Relaxed point defects in Zn3WN4 (Pmn21)

Each is one defect in a periodic cell, named by the atoms that it adds and removes. Nearby atoms may have rearranged, and its site needn't be the most stable one. Unless it was free, the lattice is the bulk crystal's, which may come from another functional.

One N vacancy (N31W8Zn24, net moment 1 μB), relaxed in r2SCANh:
63
Lattice="6.5133 5.6331 -5.2968 0 -11.2663 0 -13.0266 -11.2663 0" pbc="T T T"
Zn -4.991 -13.117 -5.237
Zn -6.513 -10.431 -5.194
Zn 4.991 -1.851 -5.237
N -4.796 -15.071 -4.708
N -3.302 -12.072 -4.713
N -4.792 -9.437 -4.705
N -1.72 -9.421 -4.705
N 1.72 -9.421 -4.705
N -3.246 -6.443 -4.704
N 3.246 -6.443 -4.704
N -1.718 -3.799 -4.696
N 1.718 -3.799 -4.696
N 4.796 -3.805 -4.708
N 3.302 -0.806 -4.713
N 4.792 1.829 -4.705
N -6.513 -6.602 -4.517
N 0 -6.598 -4.49
N 0 -0.965 -4.53
W -6.513 -12.236 -2.762
Zn -8.121 -15.025 -2.675
Zn -4.905 -15.025 -2.675
Zn -3.241 -12.183 -2.669
Zn -8.118 -9.397 -2.661
Zn -4.909 -9.397 -2.661
Zn -1.62 -9.375 -2.661
Zn 1.62 -9.375 -2.661
W -6.513 -6.591 -2.663
Zn -3.248 -6.574 -2.653
Zn 3.248 -6.574 -2.653
Zn -1.606 -3.762 -2.656
Zn 1.606 -3.762 -2.656
W 0 -0.952 -2.673
Zn 3.241 -0.917 -2.669
W 0 -6.583 -2.631
N -6.513 -16.096 -2.051
N -8.045 -13.064 -2.124
N -4.982 -13.064 -2.124
N -6.513 -10.471 -2.076
N 0 -10.459 -2.062
N -8.053 -7.465 -2.053
N -4.974 -7.465 -2.053
N -1.534 -1.83 -2.056
N 1.534 -1.83 -2.056
N -1.529 -7.463 -2.003
N 1.529 -7.463 -2.003
N 0 -4.834 -1.988
N -9.765 -15.92 -1.877
N -9.772 -10.291 -1.868
N -3.255 -10.291 -1.868
N -3.261 -4.654 -1.877
Zn -6.513 -15.957 -0.012
W -9.771 -15.938 -0.022
Zn -11.391 -13.145 -0.02
Zn -8.135 -13.132 -0.034
Zn -4.891 -13.132 -0.034
W -9.767 -10.311 -0.017
Zn -6.513 -10.339 -0.043
W -3.26 -10.311 -0.017
Zn 0 -10.335 -0.021
Zn -8.17 -7.509 -0.018
Zn -4.857 -7.509 -0.018
W -3.256 -4.672 -0.022
Zn -1.635 -1.879 -0.02
